Relaxed structures from a DFT study of Mn on Al's site at the intrinsic stacking fault on (111) in AlSb (F-43m)

They can include metastable forms and reference structures, such as a clean host or a free molecule. Learned potentials proposed many of the starting structures, and made any amorphous part.

A guest at one site (Al95MnSb96, charge -1, net moment 5 μB), relaxed in r2SCAN:
192
Lattice="13.1053 -7.5663 0 0 15.1326 0 0 0 28.5665" pbc="T T T"
Sb 6.555 -3.783 2.653
Sb 10.923 -3.784 2.65
Sb 4.38 -0.007 2.671
Sb 8.738 -0.002 2.653
Sb 2.185 3.796 2.671
Sb 6.551 3.782 2.65
Sb 10.92 3.784 2.653
Sb 0.002 7.567 2.653
Sb 4.368 7.567 2.653
Sb 8.737 7.565 2.653
Sb 13.095 7.56 2.671
Sb 2.185 11.352 2.65
Al 8.739 -5.045 3.54
Al 2.185 -1.259 3.546
Al 10.923 -1.262 3.541
Al 0.003 2.521 3.546
Al 4.367 2.521 3.546
Al 8.736 2.521 3.541
Al 6.552 6.304 3.541
Al 0.001 10.09 3.541
Al 4.369 10.09 3.541
Al 6.559 -1.264 3.555
Al 2.185 6.312 3.555
Al 10.916 6.302 3.555
Sb 8.738 -5.045 6.22
Sb 2.185 -1.262 6.225
Sb 6.558 -1.264 6.232
Sb 10.922 -1.262 6.22
Sb -0.001 2.522 6.224
Sb 4.37 2.523 6.225
Sb 8.736 2.521 6.22
Sb 2.185 6.311 6.232
Sb 6.552 6.305 6.22
Sb 10.917 6.302 6.232
Sb 0 10.089 6.22
Sb 4.369 10.089 6.22
Al 10.921 -6.305 7.115
Al 4.369 -2.522 7.115
Al 8.742 -2.525 7.118
Al 2.185 1.261 7.114
Al 6.553 1.261 7.115
Al 10.922 1.261 7.111
Al 0.001 5.044 7.115
Al 4.369 5.045 7.115
Al 8.733 5.042 7.118
Al 2.185 8.832 7.118
Al 6.553 8.827 7.111
Al 0 12.61 7.115
Sb 10.921 -6.305 9.79
Sb 4.369 -2.522 9.79
Sb 8.739 -2.524 9.792
Sb 2.185 1.261 9.789
Sb 6.553 1.261 9.79
Sb 10.921 1.261 9.786
Sb 0 5.044 9.79
Sb 4.369 5.044 9.79
Sb 8.735 5.043 9.792
Sb 2.185 8.83 9.792
Sb 6.553 8.827 9.786
Sb 0.001 12.61 9.79
Al 6.553 -3.784 10.687
Al 10.923 -3.784 10.692
Al 0.001 0 10.689
Al 4.369 0 10.689
Al 8.738 0 10.687
Al 2.185 3.783 10.689
Al 6.552 3.782 10.692
Al 10.922 3.782 10.687
Al 0 7.567 10.687
Al 4.37 7.567 10.687
Al 8.737 7.567 10.687
Al 2.185 11.351 10.692
Sb 10.921 -3.783 13.376
Sb 0.001 0 13.374
Sb 4.368 0 13.374
Sb 8.737 0.002 13.371
Sb 13.104 -0.001 13.371
Sb 2.184 3.782 13.374
Sb 6.553 3.783 13.376
Sb 10.923 3.782 13.371
Sb 4.37 7.565 13.372
Sb 8.737 7.568 13.371
Sb 2.184 11.349 13.376
Sb 6.551 11.348 13.371
Al 10.922 -6.306 14.278
Al 4.369 -2.522 14.278
Al 8.734 -2.521 14.272
Al 2.184 1.261 14.281
Al 6.552 1.26 14.278
Al 10.921 1.261 14.278
Al 0.001 5.044 14.278
Al 4.368 5.044 14.278
Al 8.74 5.046 14.272
Al 2.184 8.823 14.272
Al 6.553 8.827 14.278
Al 0 12.611 14.278
Sb 10.924 -6.305 16.959
Sb 4.367 -2.52 16.96
Sb 8.73 -2.518 16.953
Sb 2.185 1.261 16.963
Sb 6.55 1.262 16.959
Sb 10.922 1.261 16.961
Sb 0.001 5.042 16.959
Sb 4.368 5.042 16.959
Sb 8.745 5.048 16.953
Sb 2.185 8.819 16.953
Sb 6.553 8.827 16.961
Sb 0.003 12.612 16.959
Al 10.913 -3.778 17.847
Al 6.562 3.788 17.847
Al 2.185 11.34 17.847
Al 6.55 -3.782 17.858
Al 0.002 0.001 17.869
Al 4.368 0.001 17.869
Al 8.735 0.003 17.858
Al 2.185 3.782 17.869
Al 10.925 3.785 17.858
Al 0 7.563 17.858
Al 4.37 7.563 17.858
Al 8.74 7.569 17.858
Sb 6.548 -3.78 20.528
Sb 10.912 -3.778 20.51
Sb 0.009 0.005 20.536
Sb 4.36 0.005 20.537
Sb 8.732 0.003 20.528
Sb 2.185 3.773 20.537
Sb 6.562 3.789 20.51
Sb 10.926 3.786 20.528
Sb 0 7.56 20.528
Sb 4.369 7.56 20.528
Sb 8.742 7.569 20.528
Sb 2.185 11.338 20.51
Al 8.735 -5.039 21.419
Al 13.085 -5.032 21.437
Al 6.544 -1.256 21.425
Al 10.915 -1.262 21.419
Al 4.389 2.534 21.437
Al 8.74 2.528 21.419
Al 2.185 6.295 21.425
Al 6.559 6.305 21.419
Al 10.931 6.31 21.425
Al 0.004 10.083 21.419
Al 4.365 10.083 21.419
Al 2.185 13.848 21.437
Sb 13.085 -5.033 24.082
Sb 6.539 -1.253 24.098
Sb 10.909 -1.251 24.093
Sb 4.39 2.535 24.082
Sb 8.752 2.528 24.093
Sb 13.104 2.506 24.093
Sb 2.184 6.29 24.098
Sb 6.566 6.315 24.092
Sb 10.935 6.313 24.098
Sb 4.371 10.073 24.093
Sb 8.723 10.094 24.092
Sb 2.184 13.847 24.082
Al 10.924 -6.279 24.962
Al 8.725 -2.515 24.973
Al 13.085 -2.538 24.962
Mn 2.185 1.26 24.983
Al 6.55 1.287 24.962
Al 10.922 1.261 24.977
Al 4.39 5.029 24.962
Al 8.75 5.051 24.974
Al 2.185 8.813 24.974
Al 6.553 8.827 24.977
Al 0.024 12.6 24.962
Al 4.345 12.6 24.962
Sb 10.931 -6.308 27.648
Sb 4.367 -2.512 27.648
Sb 6.543 1.258 27.648
Sb 0.008 5.037 27.648
Sb 4.361 5.037 27.648
Sb 0.003 12.621 27.648
Sb 8.737 -2.522 27.654
Sb 2.184 1.261 27.687
Sb 10.921 1.261 27.657
Sb 8.738 5.044 27.654
Sb 2.185 8.827 27.654
Sb 6.553 8.827 27.657
Al 6.545 -3.778 28.537
Al 10.926 -3.786 28.534
Al 8.729 0.004 28.537
Al 6.548 3.78 28.534
Al 10.929 3.789 28.537
Al 0.001 7.557 28.537
Al 4.368 7.557 28.537
Al 8.746 7.571 28.537
Al 2.185 11.355 28.534
Al 0.021 0.012 28.56
Al 4.348 0.012 28.56
Al 2.185 3.76 28.56

A guest at one site (Al95MnSb96, charge -1, net moment 5 μB), relaxed in r2SCAN:
192
Lattice="13.1053 -7.5663 0 0 15.1326 0 0 0 28.5665" pbc="T T T"
Sb 6.552 -3.783 2.657
Sb 10.923 -3.784 2.661
Sb 0 0 2.66
Sb 4.368 0 2.66
Sb 8.736 0 2.657
Sb 2.184 3.783 2.66
Sb 6.551 3.782 2.661
Sb 10.922 3.783 2.657
Sb 0 7.565 2.657
Sb 4.369 7.565 2.657
Sb 8.738 7.567 2.657
Sb 2.184 11.351 2.661
Al 8.736 -5.043 3.551
Al 2.184 -1.259 3.559
Al 6.553 -1.261 3.554
Al 10.92 -1.261 3.551
Al 0.002 2.521 3.559
Al 4.367 2.521 3.559
Al 8.738 2.523 3.551
Al 2.184 6.305 3.554
Al 6.554 6.306 3.551
Al 10.921 6.305 3.554
Al 0 10.087 3.551
Al 4.368 10.087 3.551
Sb 8.735 -5.042 6.222
Sb 2.184 -1.257 6.23
Sb 6.551 -1.26 6.226
Sb 10.918 -1.26 6.222
Sb 0.004 2.52 6.23
Sb 4.365 2.52 6.23
Sb 8.739 2.524 6.222
Sb 2.184 6.304 6.226
Sb 6.555 6.306 6.222
Sb 10.922 6.306 6.226
Sb 0.001 10.086 6.222
Sb 4.368 10.086 6.222
Al 10.919 -6.302 7.119
Al 8.736 -2.521 7.122
Al 13.101 -2.522 7.119
Al 2.184 1.261 7.149
Al 6.555 1.264 7.119
Al 10.921 1.261 7.119
Al 4.372 5.045 7.119
Al 8.738 5.045 7.122
Al 2.184 8.826 7.122
Al 6.553 8.827 7.119
Al 0.002 12.607 7.119
Al 4.367 12.607 7.119
Sb 10.919 -6.304 9.785
Sb 8.738 -2.523 9.793
Sb 13.103 -2.521 9.785
Sb 2.184 1.261 9.815
Sb 6.555 1.262 9.785
Sb 10.921 1.261 9.788
Sb 4.37 5.045 9.785
Sb 8.736 5.044 9.793
Sb 2.184 8.828 9.793
Sb 6.553 8.827 9.788
Sb 0 12.608 9.785
Sb 4.368 12.608 9.785
Al 10.923 -3.784 10.695
Al 4.383 -0.008 10.707
Al 8.737 0.001 10.69
Al 2.184 3.8 10.707
Al 6.551 3.782 10.695
Al 10.922 3.782 10.691
Al -0.001 7.566 10.69
Al 4.37 7.566 10.691
Al 8.737 7.568 10.69
Al 13.091 7.558 10.707
Al 6.551 11.349 10.69
Al 2.184 11.352 10.695
Sb 10.935 -3.792 13.379
Sb 4.392 -0.014 13.362
Sb 8.753 -0.005 13.373
Sb 13.101 0.017 13.373
Sb 2.184 3.81 13.362
Sb 6.538 3.774 13.379
Sb 10.908 3.771 13.373
Sb 4.372 7.583 13.373
Sb 8.72 7.561 13.373
Sb 13.081 7.552 13.362
Sb 6.565 11.337 13.373
Sb 2.184 11.366 13.379
Al 4.391 -2.507 14.252
Al 8.748 -2.529 14.261
Al 6.55 1.233 14.252
Mn 2.184 1.261 14.278
Al 10.921 1.261 14.27
Al 8.725 5.037 14.261
Al 0.025 5.056 14.252
Al 4.343 5.056 14.252
Al 13.082 5.059 14.252
Al 2.184 8.841 14.261
Al 6.552 8.827 14.27
Al 10.923 8.799 14.252
Sb 10.931 -6.312 16.948
Sb 4.37 -2.51 16.948
Sb 6.543 1.254 16.948
Sb 0.011 5.039 16.948
Sb 4.358 5.039 16.948
Sb -0.001 12.622 16.948
Sb 8.739 -2.523 16.951
Sb 2.185 1.261 16.99
Sb 10.921 1.261 16.959
Sb 8.735 5.043 16.951
Sb 2.184 8.829 16.951
Sb 6.553 8.827 16.959
Al 6.547 -3.777 17.84
Al 10.928 -3.787 17.832
Al 8.729 0.003 17.84
Al 6.546 3.78 17.832
Al 10.928 3.789 17.84
Al 0.002 7.558 17.84
Al 4.367 7.558 17.84
Al 8.745 7.569 17.84
Al 2.185 11.357 17.832
Al 0.021 0.012 17.865
Al 4.349 0.012 17.865
Al 2.185 3.76 17.865
Sb 6.555 -3.782 20.52
Sb 10.925 -3.785 20.514
Sb 4.379 -0.006 20.54
Sb 8.737 -0.003 20.52
Sb 2.184 3.796 20.54
Sb 6.549 3.781 20.514
Sb 10.919 3.784 20.52
Sb 0.002 7.568 20.52
Sb 4.367 7.568 20.52
Sb 8.736 7.564 20.52
Sb 13.094 7.56 20.54
Sb 2.184 11.353 20.514
Al 8.74 -5.045 21.406
Al 2.184 -1.259 21.414
Al 6.559 -1.264 21.423
Al 10.923 -1.263 21.406
Al 0.002 2.521 21.414
Al 4.367 2.521 21.414
Al 8.734 2.521 21.406
Al 2.184 6.312 21.423
Al 6.551 6.303 21.406
Al 10.915 6.302 21.423
Al 0.001 10.091 21.406
Al 4.368 10.091 21.406
Sb 8.738 -5.045 24.086
Sb 2.184 -1.262 24.092
Sb 6.558 -1.264 24.099
Sb 10.922 -1.262 24.086
Sb -0.001 2.523 24.092
Sb 4.37 2.523 24.092
Sb 8.736 2.521 24.086
Sb 2.184 6.311 24.099
Sb 6.551 6.304 24.086
Sb 10.916 6.302 24.099
Sb 0 10.09 24.086
Sb 4.368 10.09 24.086
Al 10.921 -6.306 24.983
Al 4.369 -2.522 24.983
Al 8.742 -2.525 24.985
Al 2.184 1.261 24.981
Al 6.553 1.261 24.983
Al 10.921 1.261 24.977
Al 0 5.045 24.983
Al 4.368 5.045 24.983
Al 8.732 5.041 24.985
Al 2.184 8.833 24.985
Al 6.553 8.827 24.977
Al 0 12.61 24.983
Sb 10.921 -6.305 27.659
Sb 4.368 -2.522 27.659
Sb 8.74 -2.524 27.66
Sb 2.184 1.261 27.658
Sb 6.553 1.261 27.659
Sb 10.921 1.261 27.654
Sb 0 5.044 27.659
Sb 4.368 5.044 27.659
Sb 8.734 5.043 27.66
Sb 2.184 8.831 27.66
Sb 6.553 8.827 27.654
Sb 0 12.61 27.659
Al 6.553 -3.783 28.55
Al 8.737 0 28.55
Al 10.921 3.783 28.55
Al 0 7.567 28.55
Al 4.369 7.567 28.55
Al 8.737 7.566 28.55
Al 10.923 -3.784 28.554
Al 0 0 28.552
Al 4.369 0 28.552
Al 2.184 3.783 28.552
Al 6.551 3.782 28.554
Al 2.184 11.352 28.554

A guest at one site (Al95MnSb96, charge -1, net moment 5 μB), relaxed in r2SCAN:
192
Lattice="13.1053 -7.5663 0 0 15.1326 0 0 0 28.5665" pbc="T T T"
Sb 6.546 -3.779 2.653
Sb 10.922 -3.786 2.659
Sb 0 0 2.664
Sb 4.366 0 2.659
Sb 8.737 0 2.662
Sb 2.184 3.78 2.659
Sb 6.56 3.787 2.653
Sb 10.923 3.785 2.659
Sb 0 7.558 2.653
Sb 4.369 7.566 2.662
Sb 8.74 7.567 2.659
Sb 2.183 11.352 2.659
Al 8.729 -5.04 3.545
Al 4.377 2.527 3.545
Al 0 10.079 3.545
Al 2.183 -1.26 3.567
Al 6.55 -1.259 3.556
Al 10.921 -1.265 3.556
Al 0 2.521 3.567
Al 8.741 2.524 3.556
Al 2.185 6.301 3.556
Al 6.556 6.307 3.556
Al 10.923 6.306 3.567
Al 4.365 10.09 3.556
Sb 8.727 -5.039 6.209
Sb 2.176 -1.256 6.236
Sb 6.547 -1.258 6.228
Sb 10.922 -1.267 6.228
Sb 0 2.512 6.236
Sb 4.378 2.527 6.209
Sb 8.742 2.525 6.228
Sb 2.184 6.299 6.228
Sb 6.558 6.308 6.228
Sb 10.93 6.31 6.236
Sb 0 10.077 6.209
Sb 4.363 10.092 6.228
Al 10.901 -6.293 7.136
Al 4.359 -2.517 7.126
Al 8.731 -2.523 7.118
Al 2.205 1.273 7.136
Al 6.556 1.267 7.118
Al 10.925 1.256 7.118
Al 0 5.033 7.126
Al 4.375 5.044 7.118
Al 8.747 5.05 7.126
Al 2.181 8.822 7.118
Al 6.55 8.833 7.118
Al 0 12.587 7.136
Sb 10.901 -6.294 9.78
Sb 4.354 -2.514 9.798
Sb 8.724 -2.513 9.79
Sb 10.919 1.245 9.79
Sb 2.204 1.272 9.78
Sb 6.568 1.267 9.79
Sb 0 5.028 9.798
Sb 4.381 5.054 9.79
Sb 8.751 5.052 9.798
Sb 2.186 8.811 9.79
Sb 6.538 8.833 9.79
Sb 0 12.588 9.78
Al 6.541 -3.776 10.678
Al 10.899 -3.8 10.667
Mn 0 0 10.695
Al 4.365 0.027 10.667
Al 8.737 0 10.68
Al 2.207 3.767 10.667
Al 6.565 3.79 10.678
Al 10.947 3.772 10.667
Al 0 7.552 10.678
Al 4.369 7.566 10.68
Al 8.74 7.594 10.667
Al 2.159 11.339 10.666
Sb 6.551 -3.783 13.369
Sb 10.921 -3.795 13.364
Sb 0 0 13.403
Sb 4.358 0.006 13.364
Sb 8.737 0 13.37
Sb 2.185 3.771 13.364
Sb 6.554 3.784 13.369
Sb 10.932 3.788 13.364
Sb 0 7.565 13.369
Sb 4.368 7.566 13.37
Sb 8.747 7.572 13.364
Sb 2.174 11.355 13.364
Al 10.941 -6.317 14.287
Al 4.362 -2.519 14.255
Al 8.744 -2.527 14.26
Al 2.164 1.249 14.287
Al 6.545 1.257 14.26
Al 10.921 1.269 14.26
Al 0 5.036 14.255
Al 4.361 5.039 14.26
Al 8.743 5.048 14.255
Al 2.184 8.835 14.26
Al 6.56 8.823 14.26
Al 0 12.634 14.287
Sb 4.366 -2.521 16.95
Sb 0 5.041 16.95
Sb 8.74 5.046 16.95
Sb 10.913 -6.3 16.974
Sb 8.737 -2.522 16.952
Sb 2.193 1.266 16.974
Sb 6.554 1.261 16.952
Sb 10.922 1.26 16.952
Sb 4.37 5.044 16.952
Sb 2.185 8.827 16.952
Sb 6.553 8.828 16.952
Sb 0 12.6 16.974
Al 6.551 -3.782 17.842
Al 0.001 0 17.844
Al 8.738 0 17.843
Al 6.556 3.785 17.842
Al 0.001 7.563 17.842
Al 4.369 7.566 17.843
Al 10.92 -3.78 17.853
Al 4.373 0 17.853
Al 2.186 3.787 17.853
Al 10.919 3.78 17.853
Al 8.734 7.566 17.853
Al 2.187 11.347 17.853
Sb 6.553 -3.784 20.521
Sb 10.922 -3.78 20.529
Sb 0 0 20.523
Sb 4.372 -0.003 20.529
Sb 8.737 0 20.522
Sb 2.184 3.787 20.529
Sb 6.553 3.783 20.521
Sb 10.918 3.781 20.529
Sb 0 7.567 20.521
Sb 4.369 7.566 20.522
Sb 8.734 7.564 20.529
Sb 2.188 11.348 20.529
Al 8.737 -5.044 21.415
Al 2.184 -1.261 21.415
Al 6.556 -1.263 21.417
Al 10.922 -1.258 21.417
Al 0.001 2.521 21.415
Al 4.369 2.522 21.415
Al 8.735 2.521 21.417
Al 2.185 6.308 21.417
Al 6.55 6.303 21.417
Al 10.923 6.306 21.415
Al 0.001 10.088 21.415
Al 4.372 10.087 21.417
Sb 8.737 -5.044 24.092
Sb 2.184 -1.261 24.091
Sb 6.555 -1.262 24.093
Sb 10.921 -1.259 24.093
Sb 0 2.521 24.091
Sb 4.369 2.522 24.092
Sb 8.736 2.521 24.093
Sb 2.185 6.307 24.093
Sb 6.551 6.304 24.093
Sb 10.922 6.305 24.091
Sb 0 10.088 24.092
Sb 4.37 10.087 24.093
Al 10.922 -6.305 24.985
Al 4.369 -2.522 24.982
Al 8.739 -2.522 24.986
Al 2.185 1.261 24.985
Al 6.552 1.26 24.986
Al 10.921 1.262 24.987
Al 0 5.044 24.982
Al 4.368 5.044 24.987
Al 8.738 5.044 24.982
Al 2.185 8.828 24.986
Al 6.554 8.826 24.986
Al 0 12.611 24.985
Sb 10.922 -6.306 27.659
Sb 4.367 -2.521 27.655
Sb 8.738 -2.522 27.66
Sb 2.184 1.261 27.659
Sb 6.553 1.261 27.66
Sb 10.921 1.261 27.66
Sb 0 5.042 27.655
Sb 4.368 5.044 27.66
Sb 8.739 5.045 27.655
Sb 2.185 8.828 27.66
Sb 6.553 8.827 27.66
Sb 0 12.611 27.659
Al 6.55 -3.781 28.55
Al 6.556 3.785 28.55
Al 0.001 7.562 28.55
Al 10.922 -3.784 28.555
Al 0 0 28.558
Al 4.368 -0.001 28.555
Al 8.737 0 28.556
Al 2.184 3.783 28.555
Al 10.922 3.784 28.555
Al 4.369 7.566 28.556
Al 8.738 7.566 28.555
Al 2.185 11.35 28.555

A guest at one site (Al95MnSb96, charge -1, net moment 5 μB), relaxed in r2SCAN:
192
Lattice="13.1053 -7.5663 0 0 15.1326 0 0 0 28.5665" pbc="T T T"
Sb 6.556 -3.785 2.66
Sb 10.921 -3.783 2.659
Sb 0 0 2.658
Sb 4.369 0 2.659
Sb 8.737 0 2.654
Sb 2.185 3.783 2.659
Sb 6.55 3.781 2.661
Sb 10.921 3.783 2.659
Sb 0 7.569 2.661
Sb 4.369 7.566 2.654
Sb 8.737 7.566 2.659
Sb 2.185 11.349 2.659
Al 6.554 -1.261 3.55
Al 10.921 -1.261 3.55
Al 8.737 2.521 3.55
Al 2.185 6.306 3.55
Al 6.552 6.305 3.55
Al 4.369 10.088 3.55
Al 8.739 -5.045 3.555
Al 2.184 -1.261 3.552
Al 0 2.522 3.552
Al 4.367 2.521 3.555
Al 10.922 6.305 3.552
Al 0 10.09 3.555
Sb 8.739 -5.045 6.228
Sb 2.184 -1.261 6.226
Sb 6.553 -1.261 6.223
Sb 10.921 -1.261 6.223
Sb 0 2.521 6.227
Sb 4.367 2.521 6.228
Sb 8.738 2.521 6.223
Sb 2.185 6.305 6.223
Sb 6.553 6.306 6.223
Sb 10.922 6.306 6.227
Sb 0 10.09 6.228
Sb 4.368 10.088 6.223
Al 10.923 -6.306 7.126
Al 4.369 -2.522 7.117
Al 8.736 -2.522 7.119
Al 2.183 1.26 7.126
Al 6.554 1.262 7.119
Al 10.922 1.26 7.119
Al 0 5.045 7.117
Al 4.37 5.044 7.119
Al 8.737 5.044 7.117
Al 2.184 8.826 7.119
Al 6.552 8.828 7.119
Al 0 12.612 7.126
Sb 10.924 -6.307 9.797
Sb 4.369 -2.523 9.787
Sb 8.736 -2.522 9.789
Sb 2.181 1.259 9.797
Sb 6.554 1.262 9.789
Sb 10.922 1.259 9.789
Sb 0 5.045 9.787
Sb 4.37 5.044 9.789
Sb 8.736 5.044 9.787
Sb 2.184 8.826 9.789
Sb 6.552 8.828 9.789
Sb 0 12.614 9.797
Al 6.552 -3.783 10.693
Al 10.921 -3.781 10.69
Al 0 0 10.72
Al 4.371 -0.001 10.69
Al 8.737 0 10.691
Al 2.185 3.785 10.69
Al 6.554 3.783 10.693
Al 10.92 3.782 10.69
Al 0 7.565 10.693
Al 4.369 7.566 10.691
Al 8.735 7.565 10.69
Al 2.186 11.348 10.69
Sb 6.552 -3.783 13.376
Sb 10.921 -3.781 13.368
Sb 0 0 13.398
Sb 4.371 -0.002 13.368
Sb 8.737 -0.001 13.372
Sb 2.184 3.786 13.368
Sb 6.553 3.783 13.375
Sb 10.919 3.781 13.368
Sb 0 7.566 13.376
Sb 4.368 7.566 13.372
Sb 8.734 7.564 13.368
Sb 2.187 11.348 13.368
Al 10.906 -6.297 14.292
Al 4.367 -2.522 14.279
Al 8.738 -2.522 14.277
Al 2.199 1.269 14.292
Al 6.552 1.259 14.277
Al 10.919 1.261 14.277
Al 0 5.042 14.279
Al 4.367 5.045 14.277
Al 8.738 5.045 14.279
Al 2.185 8.828 14.277
Al 6.553 8.825 14.277
Al 0 12.593 14.292
Sb 10.897 -6.291 16.947
Sb 2.211 1.276 16.947
Sb 0 12.581 16.947
Sb 4.355 -2.514 16.962
Sb 8.725 -2.511 16.96
Sb 10.918 1.244 16.96
Sb 6.569 1.266 16.96
Sb 0.001 5.028 16.962
Sb 4.382 5.056 16.96
Sb 8.752 5.052 16.962
Sb 2.188 8.811 16.96
Sb 6.537 8.832 16.96
Al 6.541 -3.776 17.841
Al 10.9 -3.798 17.831
Mn 0.002 0 17.847
Al 4.368 0.026 17.831
Al 8.737 0 17.849
Al 2.207 3.769 17.831
Al 6.566 3.79 17.841
Al 10.945 3.772 17.831
Al 0 7.552 17.841
Al 4.369 7.566 17.849
Al 8.74 7.592 17.831
Al 2.161 11.338 17.831
Sb 6.552 -3.783 20.52
Sb 10.929 -3.79 20.516
Sb 4.359 -0.004 20.516
Sb 8.737 0 20.527
Sb 2.177 3.776 20.516
Sb 6.554 3.783 20.52
Sb 10.923 3.793 20.516
Sb 0 7.565 20.52
Sb 4.369 7.566 20.527
Sb 8.747 7.563 20.516
Sb 2.183 11.36 20.516
Sb 0 0 20.552
Al 8.742 -5.047 21.401
Al 6.544 -1.257 21.405
Al 10.923 -1.271 21.405
Al 2.163 -1.249 21.426
Al 0.001 2.498 21.426
Al 4.364 2.519 21.401
Al 8.745 2.528 21.405
Al 2.184 6.296 21.405
Al 6.562 6.309 21.405
Al 10.943 6.317 21.426
Al 0.001 10.094 21.401
Al 4.361 10.094 21.405
Sb 8.739 -5.046 24.083
Sb 2.195 -1.267 24.104
Sb 6.553 -1.263 24.087
Sb 10.923 -1.26 24.087
Sb 0 2.534 24.104
Sb 4.367 2.521 24.084
Sb 8.736 2.523 24.087
Sb 2.183 6.306 24.087
Sb 6.553 6.303 24.087
Sb 10.911 6.299 24.104
Sb 0 10.091 24.084
Sb 4.37 10.089 24.087
Al 10.924 -6.307 24.979
Al 4.374 -2.525 24.989
Al 8.739 -2.523 24.974
Al 2.183 1.26 24.979
Al 6.551 1.26 24.974
Al 10.922 1.263 24.974
Al 4.368 5.043 24.974
Al 8.732 5.041 24.989
Al 0.001 5.05 24.989
Al 2.184 8.829 24.974
Al 6.555 8.827 24.974
Al 0.001 12.613 24.979
Sb 10.92 -6.305 27.658
Sb 4.374 -2.525 27.666
Sb 8.738 -2.523 27.654
Sb 2.185 1.261 27.658
Sb 6.552 1.26 27.654
Sb 10.921 1.262 27.654
Sb 0 5.05 27.666
Sb 4.368 5.044 27.654
Sb 8.732 5.041 27.666
Sb 2.185 8.828 27.654
Sb 6.554 8.827 27.654
Sb 0 12.609 27.658
Al 10.922 -3.783 28.549
Al 0 0 28.547
Al 4.369 0 28.549
Al 8.737 0 28.544
Al 2.185 3.783 28.549
Al 10.921 3.783 28.549
Al 4.369 7.566 28.544
Al 8.737 7.566 28.549
Al 2.185 11.349 28.549
Al 6.558 -3.786 28.551
Al 6.549 3.781 28.552
Al 0.001 7.571 28.552
